Relaxed structures from a DFT study of Si at the coincidence interface of Ir(111) with Ti-terminated TiN(111)

They can include metastable forms and reference structures, such as a clean host or a free molecule. Learned potentials proposed many of the starting structures, and made any amorphous part.

A slab (Ir95N39SiTi52, net moment 8.3 μB), relaxed in r2SCAN with the first 42 atoms held:
187
Lattice="10.8748 0 0 -5.4374 9.4178 0 0 0 33.45" pbc="T T F"
N 9.21 0.513 12.511
N 1.273 1.18 12.511
N 4.221 1.892 12.548
N 7.12 2.71 12.548
N -0.82 3.412 12.482
N 2.065 4.091 12.491
N 4.962 4.812 12.548
N -2.931 5.579 12.491
N -0.003 6.277 12.458
N 2.887 7.002 12.482
N 5.82 7.72 12.511
N -2.076 8.417 12.482
N 0.857 9.162 12.491
Ti 2.953 0.66 13.664
Ti 5.983 1.402 13.664
Ti 8.821 2.228 13.664
Ti 0.802 2.857 13.676
Ti 3.657 3.531 13.664
Ti 6.663 4.481 13.664
Ti -1.256 5.127 13.667
Ti 1.619 5.767 13.667
Ti 4.529 6.525 13.664
Ti -3.367 7.29 13.676
Ti -0.372 7.937 13.667
Ti 2.556 8.684 13.676
Ti 5.435 9.417 13.651
Ir -0.034 1.551 15.805
Ir -1.351 3.859 15.848
Ir -0.003 6.277 15.814
Ir 2.764 6.319 15.848
Ir 4.106 8.614 15.805
Ir -4.081 8.667 15.805
Ir -1.423 8.653 15.848
Ir 8.103 1.493 15.865
Ir 2.675 1.649 15.865
Ir 1.406 3.979 15.853
Ir -2.698 6.206 15.853
Ir 5.525 6.271 15.865
Ir 1.283 8.647 15.853
Ir 5.364 1.596 15.988
Ir 6.804 3.847 15.988
Ir 4.135 3.97 15.988
Ti 2.924 0.725 6.503
Ti 5.852 1.449 6.509
Ti 8.778 2.172 6.503
Ti 0.834 2.896 6.502
Ti 3.762 3.621 6.509
Ti 6.687 4.345 6.508
Ti -1.259 5.067 6.503
Ti 1.672 5.795 6.503
Ti 4.598 6.518 6.503
Ti -3.351 7.243 6.502
Ti -0.423 7.97 6.503
Ti 2.506 8.693 6.502
Ti 5.434 9.417 6.5
N 4.599 0.241 7.615
N 7.526 0.969 7.614
N -0.419 1.69 7.61
N 2.51 2.411 7.615
N 5.434 3.138 7.619
N 8.36 3.863 7.615
N 0.416 4.585 7.61
N 3.343 5.31 7.615
N 6.267 6.034 7.614
N -1.678 6.76 7.61
N 1.252 7.486 7.61
N 4.178 8.21 7.61
N -3.768 8.931 7.61
Ti 9.199 0.485 8.817
Ti 1.255 1.204 8.817
Ti 4.184 1.93 8.829
Ti 7.106 2.66 8.829
Ti -0.842 3.381 8.82
Ti 2.087 4.098 8.818
Ti 5.013 4.825 8.829
Ti -2.935 5.556 8.818
Ti -0.003 6.277 8.812
Ti 2.925 6.998 8.82
Ti 5.85 7.725 8.817
Ti -2.091 8.452 8.82
Ti 0.839 9.177 8.818
N 2.929 0.716 10.066
N 5.856 1.452 10.076
N 8.784 2.179 10.066
N 0.84 2.892 10.06
N 3.763 3.615 10.076
N 6.683 4.346 10.075
N -1.259 5.07 10.054
N 1.67 5.793 10.054
N 4.589 6.518 10.066
N -3.356 7.239 10.06
N -0.421 7.968 10.054
N 2.506 8.7 10.06
N 5.434 9.416 10.063
Ti 4.613 0.233 11.319
Ti 7.543 0.978 11.312
Ti -0.409 1.695 11.296
Ti 2.509 2.392 11.312
Ti 8.361 3.878 11.318
Ti 0.423 4.585 11.31
Ti 3.329 5.301 11.319
Ti 6.251 6.043 11.312
Ti -1.68 6.753 11.309
Ti 1.249 7.491 11.309
Ti 4.168 8.217 11.296
Ti -3.768 8.919 11.296
Ti 5.434 3.138 11.352
Ir 1.344 0.804 18.114
Ir 9.502 0.763 18.113
Ir 0.006 3.152 18.118
Ir -1.342 5.479 18.134
Ir 6.834 5.472 18.149
Ir -2.713 7.832 18.118
Ir -0.025 7.836 18.134
Ir 2.699 7.847 18.117
Ir 5.457 7.848 18.114
Ir 4.032 0.782 18.154
Ir 6.757 0.759 18.151
Ir 5.435 3.138 18.193
Ir 8.176 3.103 18.155
Ir 2.713 3.183 18.15
Ir 1.357 5.516 18.15
Ir 4.093 5.531 18.155
Ir 8.152 0.003 20.342
Ir 9.523 2.338 20.343
Ir 1.359 2.351 20.34
Ir -1.371 7.056 20.341
Ir 4.082 7.08 20.342
Ir 6.795 7.06 20.341
Ir -2.737 9.412 20.344
Ir 5.436 9.416 20.332
Ir 6.796 2.344 20.369
Ir 4.069 2.353 20.363
Ir 0.005 4.703 20.352
Ir 2.725 4.724 20.361
Ir 5.445 4.713 20.363
Ir 8.162 4.692 20.352
Ir 1.354 7.074 20.352
Ir -0.022 9.416 20.353
Ir -1.346 3.927 22.549
Ir 1.359 8.617 22.549
Ir -0.003 1.566 22.577
Ir 2.715 1.566 22.579
Ir 5.435 1.566 22.582
Ir 8.157 1.566 22.58
Ir 1.357 3.918 22.577
Ir 4.061 3.933 22.557
Ir 6.797 3.922 22.58
Ir -2.721 6.275 22.571
Ir -0.005 6.278 22.571
Ir 2.72 6.282 22.578
Ir 5.435 6.279 22.579
Ir -4.083 8.632 22.578
Ir -1.363 8.631 22.571
Ir 4.076 8.635 22.577
Ir 1.358 0.785 24.788
Ir 4.082 0.785 24.785
Ir 6.795 0.795 24.794
Ir 9.51 0.786 24.788
Ir -0.007 3.142 24.774
Ir 2.723 3.144 24.773
Ir 5.447 3.132 24.794
Ir 8.146 3.129 24.793
Ir -1.359 5.482 24.77
Ir 1.357 5.494 24.793
Ir 4.076 5.487 24.775
Ir 6.797 5.485 24.784
Ir -2.718 7.842 24.784
Ir 0.004 7.849 24.771
Ir 5.434 7.847 24.788
Ir 2.708 7.852 24.774
Si 6.795 2.354 26.871
Ir 1.36 7.082 26.95
Ir 2.724 0.002 26.959
Ir 10.87 -0.001 26.962
Ir -1.338 2.344 26.961
Ir 4.058 2.341 26.961
Ir 1.361 2.354 26.959
Ir -2.72 4.725 26.96
Ir -0.016 4.697 26.95
Ir 2.733 4.7 26.951
Ir 5.435 4.73 26.959
Ir -1.361 7.06 26.955
Ir 4.074 7.062 26.958
Ir 6.794 7.054 26.959
Ir -0.02 9.406 26.959
Ir 2.735 9.408 26.961

A slab (Ir96N39SiTi52, net moment 8.3 μB), relaxed in r2SCAN with the first 42 atoms held:
188
Lattice="10.8748 0 0 -5.4374 9.4178 0 0 0 33.45" pbc="T T F"
N 9.21 0.513 12.511
N 1.273 1.18 12.511
N 4.221 1.892 12.548
N 7.12 2.71 12.548
N -0.82 3.412 12.482
N 2.065 4.091 12.491
N 4.962 4.812 12.548
N -2.931 5.579 12.491
N -0.003 6.277 12.458
N 2.887 7.002 12.482
N 5.82 7.72 12.511
N -2.076 8.417 12.482
N 0.857 9.162 12.491
Ti 2.953 0.66 13.664
Ti 5.983 1.402 13.664
Ti 8.821 2.228 13.664
Ti 0.802 2.857 13.676
Ti 3.657 3.531 13.664
Ti 6.663 4.481 13.664
Ti -1.256 5.127 13.667
Ti 1.619 5.767 13.667
Ti 4.529 6.525 13.664
Ti -3.367 7.29 13.676
Ti -0.372 7.937 13.667
Ti 2.556 8.684 13.676
Ti 5.435 9.417 13.651
Ir -0.034 1.551 15.805
Ir -1.351 3.859 15.848
Ir -0.003 6.277 15.814
Ir 2.764 6.319 15.848
Ir 4.106 8.614 15.805
Ir -4.081 8.667 15.805
Ir -1.423 8.653 15.848
Ir 8.103 1.493 15.865
Ir 2.675 1.649 15.865
Ir 1.406 3.979 15.853
Ir -2.698 6.206 15.853
Ir 5.525 6.271 15.865
Ir 1.283 8.647 15.853
Ir 5.364 1.596 15.988
Ir 6.804 3.847 15.988
Ir 4.135 3.97 15.988
Ti 2.924 0.724 6.503
Ti 5.852 1.449 6.508
Ti 8.779 2.172 6.503
Ti 0.834 2.896 6.502
Ti 3.762 3.62 6.509
Ti 6.687 4.344 6.508
Ti -1.259 5.067 6.503
Ti 1.672 5.795 6.503
Ti 4.598 6.518 6.503
Ti -3.351 7.243 6.502
Ti -0.423 7.969 6.503
Ti 2.506 8.693 6.502
Ti 5.434 9.417 6.5
N 4.599 0.241 7.615
N 7.526 0.969 7.614
N -0.419 1.69 7.61
N 2.51 2.411 7.614
N 5.434 3.138 7.619
N 8.36 3.863 7.615
N 0.416 4.585 7.61
N 3.343 5.31 7.615
N 6.267 6.034 7.614
N -1.678 6.76 7.61
N 1.252 7.486 7.61
N 4.178 8.21 7.61
N -3.768 8.931 7.61
Ti 9.199 0.485 8.817
Ti 1.255 1.204 8.817
Ti 4.185 1.93 8.829
Ti 7.106 2.66 8.829
Ti -0.842 3.381 8.82
Ti 2.087 4.098 8.818
Ti 5.013 4.824 8.829
Ti -2.935 5.556 8.818
Ti -0.003 6.277 8.812
Ti 2.925 6.998 8.819
Ti 5.85 7.725 8.817
Ti -2.091 8.452 8.819
Ti 0.839 9.177 8.818
N 2.929 0.716 10.066
N 5.856 1.452 10.076
N 8.784 2.179 10.066
N 0.841 2.892 10.06
N 3.763 3.615 10.076
N 6.683 4.346 10.075
N -1.259 5.07 10.054
N 1.67 5.793 10.054
N 4.589 6.518 10.066
N -3.356 7.239 10.06
N -0.421 7.968 10.054
N 2.506 8.7 10.06
N 5.434 9.416 10.063
Ti 4.613 0.233 11.319
Ti 7.543 0.977 11.312
Ti -0.409 1.695 11.296
Ti 2.509 2.392 11.312
Ti 8.36 3.879 11.319
Ti 0.423 4.585 11.309
Ti 3.329 5.301 11.318
Ti 6.251 6.043 11.312
Ti -1.681 6.753 11.309
Ti 1.249 7.492 11.309
Ti 4.168 8.217 11.296
Ti -3.768 8.919 11.297
Ti 5.434 3.138 11.352
Ir 1.343 0.804 18.115
Ir 9.501 0.764 18.114
Ir 0.005 3.153 18.118
Ir -1.344 5.479 18.139
Ir 1.356 5.518 18.133
Ir -2.715 7.833 18.118
Ir -0.026 7.837 18.134
Ir 2.698 7.849 18.118
Ir 5.457 7.848 18.114
Ir 4.032 0.783 18.155
Ir 6.755 0.76 18.15
Ir 5.433 3.138 18.192
Ir 8.175 3.104 18.159
Ir 2.713 3.184 18.15
Ir 4.094 5.531 18.154
Ir 6.831 5.473 18.156
Ir 8.15 0.001 20.342
Ir 10.871 0 20.331
Ir -1.348 2.34 20.343
Ir 1.361 2.353 20.345
Ir 0.01 4.705 20.343
Ir -1.37 7.059 20.343
Ir 1.353 7.073 20.343
Ir 4.077 7.08 20.344
Ir 6.791 7.065 20.342
Ir -2.739 9.416 20.347
Ir 6.793 2.342 20.363
Ir 4.063 2.356 20.366
Ir 2.721 4.726 20.351
Ir 5.437 4.715 20.363
Ir 8.163 4.694 20.366
Ir -0.023 9.414 20.351
Ir -0.004 1.566 22.576
Ir 2.711 1.567 22.59
Ir 5.433 1.566 22.578
Ir 8.156 1.566 22.579
Ir -1.364 3.924 22.563
Ir 1.354 3.924 22.57
Ir 4.073 3.927 22.577
Ir 6.799 3.926 22.57
Ir -2.723 6.274 22.563
Ir -0.003 6.279 22.565
Ir 2.715 6.28 22.57
Ir 5.432 6.283 22.579
Ir -4.086 8.632 22.576
Ir -1.366 8.631 22.57
Ir 1.355 8.633 22.569
Ir 4.077 8.636 22.575
Ir 1.365 0.79 24.803
Ir 4.061 0.79 24.8
Ir 6.785 0.787 24.783
Ir 9.521 0.787 24.788
Ir -0.007 3.142 24.756
Ir 2.713 3.127 24.799
Ir 5.437 3.142 24.757
Ir 8.154 3.138 24.783
Ir -1.362 5.492 24.78
Ir 1.356 5.486 24.78
Ir 4.072 5.487 24.784
Ir 6.793 5.494 24.783
Ir -2.724 7.842 24.755
Ir 2.713 7.849 24.773
Ir -0.014 7.853 24.78
Ir 5.439 7.854 24.787
Ir -1.36 2.359 26.947
Ir 6.79 2.357 26.946
Ir -0.005 4.705 26.944
Ir 5.434 4.705 26.946
Ir 8.152 4.708 26.95
Ir -1.367 7.063 26.943
Ir 1.354 7.063 26.946
Ir 4.076 7.063 26.95
Ir 6.795 7.062 26.947
Ir 8.152 0.004 26.95
Ir 1.329 2.371 27.044
Ir 4.103 2.368 27.042
Ir 2.715 4.745 26.955
Ir -2.721 9.385 27.045
Ir 0.027 9.399 26.955
Ir 5.404 9.4 26.96
Si 2.713 1.571 28.774

A slab (Ir95N39SiTi52, net moment 8.3 μB), relaxed in r2SCAN with the first 42 atoms held:
187
Lattice="10.8748 0 0 -5.4374 9.4178 0 0 0 33.45" pbc="T T F"
N 9.21 0.513 12.511
N 1.273 1.18 12.511
N 4.221 1.892 12.548
N 7.12 2.71 12.548
N -0.82 3.412 12.482
N 2.065 4.091 12.491
N 4.962 4.812 12.548
N -2.931 5.579 12.491
N -0.003 6.277 12.458
N 2.887 7.002 12.482
N 5.82 7.72 12.511
N -2.076 8.417 12.482
N 0.857 9.162 12.491
Ti 2.953 0.66 13.664
Ti 5.983 1.402 13.664
Ti 8.821 2.228 13.664
Ti 0.802 2.857 13.676
Ti 3.657 3.531 13.664
Ti 6.663 4.481 13.664
Ti -1.256 5.127 13.667
Ti 1.619 5.767 13.667
Ti 4.529 6.525 13.664
Ti -3.367 7.29 13.676
Ti -0.372 7.937 13.667
Ti 2.556 8.684 13.676
Ti 5.435 9.417 13.651
Ir -0.034 1.551 15.805
Ir -1.351 3.859 15.848
Ir -0.003 6.277 15.814
Ir 2.764 6.319 15.848
Ir 4.106 8.614 15.805
Ir -4.081 8.667 15.805
Ir -1.423 8.653 15.848
Ir 8.103 1.493 15.865
Ir 2.675 1.649 15.865
Ir 1.406 3.979 15.853
Ir -2.698 6.206 15.853
Ir 5.525 6.271 15.865
Ir 1.283 8.647 15.853
Ir 5.364 1.596 15.988
Ir 6.804 3.847 15.988
Ir 4.135 3.97 15.988
Ti 2.924 0.724 6.503
Ti 5.852 1.449 6.508
Ti 8.778 2.172 6.503
Ti 0.834 2.896 6.502
Ti 3.762 3.62 6.509
Ti 6.687 4.344 6.509
Ti -1.259 5.067 6.503
Ti 1.672 5.795 6.503
Ti 4.598 6.518 6.503
Ti -3.351 7.243 6.502
Ti -0.424 7.969 6.503
Ti 2.506 8.693 6.502
Ti 5.434 9.417 6.5
N 4.599 0.241 7.615
N 7.526 0.968 7.614
N -0.42 1.69 7.61
N 2.51 2.411 7.615
N 5.434 3.138 7.619
N 8.36 3.863 7.615
N 0.416 4.585 7.61
N 3.343 5.31 7.615
N 6.267 6.034 7.615
N -1.678 6.76 7.61
N 1.252 7.486 7.61
N 4.178 8.21 7.61
N -3.768 8.931 7.61
Ti 9.199 0.485 8.817
Ti 1.255 1.204 8.817
Ti 4.185 1.93 8.829
Ti 7.106 2.66 8.829
Ti -0.842 3.381 8.82
Ti 2.087 4.098 8.818
Ti 5.013 4.824 8.829
Ti -2.935 5.556 8.818
Ti -0.003 6.277 8.812
Ti 2.925 6.998 8.819
Ti 5.85 7.725 8.817
Ti -2.091 8.452 8.82
Ti 0.839 9.177 8.818
N 2.929 0.716 10.066
N 5.856 1.452 10.076
N 8.783 2.179 10.066
N 0.84 2.892 10.06
N 3.763 3.615 10.076
N 6.683 4.346 10.076
N -1.259 5.07 10.054
N 1.67 5.793 10.054
N 4.589 6.518 10.066
N -3.356 7.239 10.06
N -0.421 7.968 10.054
N 2.506 8.7 10.06
N 5.434 9.416 10.063
Ti 4.613 0.233 11.319
Ti 7.543 0.978 11.312
Ti -0.409 1.695 11.296
Ti 2.509 2.391 11.312
Ti 8.36 3.878 11.319
Ti 0.423 4.586 11.309
Ti 3.33 5.301 11.318
Ti 6.251 6.044 11.312
Ti -1.68 6.753 11.309
Ti 1.249 7.492 11.309
Ti 4.168 8.217 11.297
Ti -3.768 8.919 11.297
Ti 5.434 3.137 11.352
Ir 1.343 0.804 18.111
Ir 9.503 0.763 18.112
Ir 0.007 3.152 18.116
Ir 2.713 3.184 18.149
Ir -1.342 5.48 18.133
Ir 1.358 5.517 18.134
Ir 6.836 5.473 18.148
Ir -2.714 7.832 18.115
Ir -0.024 7.835 18.134
Ir 2.699 7.847 18.115
Ir 5.458 7.848 18.12
Ir 4.026 0.777 18.16
Ir 6.764 0.756 18.157
Ir 5.435 3.149 18.198
Ir 8.178 3.103 18.154
Ir 4.094 5.531 18.152
Ir 8.152 0 20.34
Ir -1.348 2.34 20.343
Ir 1.36 2.352 20.34
Ir 0.009 4.704 20.341
Ir -1.371 7.055 20.342
Ir 1.356 7.073 20.342
Ir 4.084 7.081 20.348
Ir 6.791 7.062 20.345
Ir -2.737 9.412 20.345
Ir -0.021 9.414 20.35
Ir 5.435 9.412 20.335
Ir 6.796 2.343 20.36
Ir 4.069 2.356 20.36
Ir -2.71 4.693 20.351
Ir 2.725 4.727 20.351
Ir 5.444 4.714 20.364
Ir 0 1.556 22.573
Ir 2.714 1.566 22.573
Ir 5.436 1.565 22.573
Ir 8.158 1.567 22.572
Ir -1.36 3.919 22.568
Ir 1.359 3.92 22.567
Ir 4.075 3.923 22.572
Ir 6.798 3.921 22.573
Ir -2.727 6.28 22.568
Ir -0.001 6.279 22.561
Ir 2.725 6.284 22.567
Ir 5.436 6.294 22.602
Ir -4.091 8.625 22.6
Ir -1.362 8.63 22.566
Ir 1.357 8.632 22.565
Ir 4.087 8.629 22.6
Ir 1.358 0.776 24.777
Ir 4.078 0.782 24.773
Ir 6.795 0.783 24.772
Ir 9.518 0.776 24.776
Ir 0.002 3.136 24.779
Ir 2.717 3.139 24.773
Ir 5.437 3.135 24.773
Ir 8.158 3.135 24.776
Ir -1.36 5.491 24.777
Ir 1.359 5.494 24.775
Ir 4.08 5.496 24.773
Ir 6.793 5.495 24.774
Ir -2.724 7.846 24.773
Ir -0.002 7.845 24.771
Ir 2.721 7.849 24.773
Si 5.436 7.847 24.854
Ir 1.364 2.353 26.946
Ir 4.075 2.353 26.941
Ir 6.8 2.354 26.942
Ir 9.514 2.354 26.946
Ir 0.001 4.707 26.944
Ir 2.72 4.705 26.944
Ir 5.436 4.714 26.943
Ir 8.156 4.701 26.944
Ir -1.357 7.062 26.942
Ir 1.356 7.064 26.943
Ir 4.101 7.076 26.902
Ir 6.771 7.074 26.904
Ir -2.726 9.411 26.944
Ir -0.001 9.412 26.941
Ir 2.725 9.414 26.945
Ir 5.437 9.387 26.907

A slab (Ir96N39SiTi52, net moment 6.6 μB), relaxed in r2SCAN with the first 42 atoms held:
188
Lattice="10.8748 0 0 -5.4374 9.4178 0 0 0 33.45" pbc="T T F"
N 9.21 0.513 12.511
N 1.273 1.18 12.511
N 4.221 1.892 12.548
N 7.12 2.71 12.548
N -0.82 3.412 12.482
N 2.065 4.091 12.491
N 4.962 4.812 12.548
N -2.931 5.579 12.491
N -0.003 6.277 12.458
N 2.887 7.002 12.482
N 5.82 7.72 12.511
N -2.076 8.417 12.482
N 0.857 9.162 12.491
Ti 2.953 0.66 13.664
Ti 5.983 1.402 13.664
Ti 8.821 2.228 13.664
Ti 0.802 2.857 13.676
Ti 3.657 3.531 13.664
Ti 6.663 4.481 13.664
Ti -1.256 5.127 13.667
Ti 1.619 5.767 13.667
Ti 4.529 6.525 13.664
Ti -3.367 7.29 13.676
Ti -0.372 7.937 13.667
Ti 2.556 8.684 13.676
Ti 5.435 9.417 13.651
Ir -0.034 1.551 15.805
Ir -1.351 3.859 15.848
Ir -0.003 6.277 15.814
Ir 2.764 6.319 15.848
Ir 4.106 8.614 15.805
Ir -4.081 8.667 15.805
Ir -1.423 8.653 15.848
Ir 8.103 1.493 15.865
Ir 2.675 1.649 15.865
Ir 1.406 3.979 15.853
Ir -2.698 6.206 15.853
Ir 5.525 6.271 15.865
Ir 1.283 8.647 15.853
Ir 5.364 1.596 15.988
Ir 6.804 3.847 15.988
Ir 4.135 3.97 15.988
Si -0.839 3.378 4.634
Ti -0.009 0.016 6.488
Ti 2.918 0.731 6.506
Ti 5.861 1.45 6.511
Ti 8.797 2.19 6.485
Ti 0.808 2.901 6.486
Ti 3.763 3.625 6.51
Ti 6.703 4.341 6.497
Ti -1.251 5.043 6.485
Ti 1.66 5.783 6.492
Ti 4.598 6.518 6.495
Ti -3.355 7.242 6.503
Ti -0.427 7.96 6.506
Ti 2.51 8.691 6.503
N 4.599 0.241 7.612
N 7.516 0.953 7.613
N -0.42 1.689 7.621
N 2.528 2.41 7.614
N 5.439 3.142 7.614
N 8.36 3.863 7.625
N 0.417 4.585 7.62
N 3.341 5.313 7.609
N 6.265 6.031 7.608
N -1.687 6.775 7.609
N 1.254 7.481 7.605
N 4.181 8.211 7.604
N -3.774 8.933 7.604
Ti 9.191 0.482 8.82
Ti 1.262 1.208 8.822
Ti 4.187 1.931 8.829
Ti 7.105 2.651 8.833
Ti -0.843 3.381 8.827
Ti 2.094 4.092 8.821
Ti 5.017 4.824 8.825
Ti -2.934 5.566 8.82
Ti -0.011 6.282 8.815
Ti 2.923 6.995 8.815
Ti 5.848 7.729 8.813
Ti -2.094 8.454 8.819
Ti 0.838 9.173 8.818
N 10.87 0.001 10.059
N 2.93 0.718 10.067
N 5.858 1.45 10.076
N 8.781 2.177 10.069
N 0.844 2.892 10.062
N 3.765 3.616 10.075
N 6.686 4.346 10.071
N -1.26 5.073 10.057
N 1.668 5.791 10.05
N 4.589 6.518 10.064
N -3.358 7.24 10.059
N -0.423 7.967 10.055
N 2.506 8.698 10.059
Ti 4.613 0.233 11.317
Ti 7.544 0.978 11.313
Ti -0.409 1.694 11.293
Ti 2.509 2.392 11.313
Ti 8.36 3.879 11.315
Ti 0.424 4.585 11.307
Ti 3.329 5.302 11.317
Ti 6.25 6.043 11.311
Ti -1.681 6.753 11.31
Ti 1.25 7.491 11.308
Ti 4.169 8.217 11.296
Ti -3.77 8.919 11.295
Ti 5.434 3.139 11.35
Ir 1.344 0.803 18.115
Ir 9.502 0.763 18.116
Ir 0.006 3.152 18.119
Ir -1.343 5.479 18.135
Ir 1.357 5.517 18.135
Ir -2.714 7.833 18.119
Ir -0.025 7.837 18.136
Ir 2.699 7.848 18.119
Ir 5.457 7.848 18.115
Ir 4.033 0.782 18.156
Ir 6.756 0.759 18.152
Ir 5.434 3.138 18.193
Ir 8.176 3.102 18.156
Ir 2.713 3.184 18.151
Ir 4.094 5.53 18.155
Ir 6.833 5.472 18.151
Ir 8.152 0 20.343
Ir -1.349 2.342 20.345
Ir 1.36 2.354 20.343
Ir 0.008 4.705 20.344
Ir -1.369 7.055 20.345
Ir 1.355 7.072 20.345
Ir 4.08 7.079 20.345
Ir 6.795 7.06 20.343
Ir -2.737 9.412 20.345
Ir 5.435 9.417 20.334
Ir 6.797 2.344 20.364
Ir 4.068 2.356 20.364
Ir -2.708 4.693 20.354
Ir 2.723 4.726 20.354
Ir 5.443 4.714 20.364
Ir -0.021 9.413 20.354
Ir -0.001 1.566 22.577
Ir 2.713 1.566 22.578
Ir 5.435 1.566 22.578
Ir 8.159 1.566 22.578
Ir -1.358 3.921 22.57
Ir 1.357 3.922 22.57
Ir 4.074 3.925 22.578
Ir 6.798 3.923 22.578
Ir -2.721 6.278 22.571
Ir -0.002 6.277 22.564
Ir 2.717 6.281 22.571
Ir 5.435 6.282 22.578
Ir -4.083 8.632 22.577
Ir -1.364 8.631 22.571
Ir 1.358 8.632 22.57
Ir 4.078 8.634 22.577
Ir 1.357 0.782 24.786
Ir 4.075 0.782 24.783
Ir 6.795 0.783 24.783
Ir 9.515 0.783 24.787
Ir 0.001 3.138 24.782
Ir 2.717 3.139 24.782
Ir 5.436 3.138 24.784
Ir 8.157 3.137 24.783
Ir -1.359 5.491 24.779
Ir 1.358 5.495 24.779
Ir 4.076 5.495 24.783
Ir 6.796 5.493 24.782
Ir -2.721 7.845 24.782
Ir -0.004 7.846 24.779
Ir 2.716 7.848 24.783
Ir 5.436 7.848 24.787
Ir 8.154 0.001 26.956
Ir -1.359 2.353 26.956
Ir 1.361 2.353 26.956
Ir 4.077 2.352 26.954
Ir 6.796 2.353 26.954
Ir 0.001 4.707 26.952
Ir 2.719 4.708 26.953
Ir 5.436 4.707 26.954
Ir 8.156 4.706 26.953
Ir -1.361 7.06 26.952
Ir 1.358 7.063 26.952
Ir 4.076 7.063 26.956
Ir 6.795 7.06 26.956
Ir -2.72 9.415 26.956
Ir -0.002 9.417 26.953
Ir 5.437 9.417 26.958
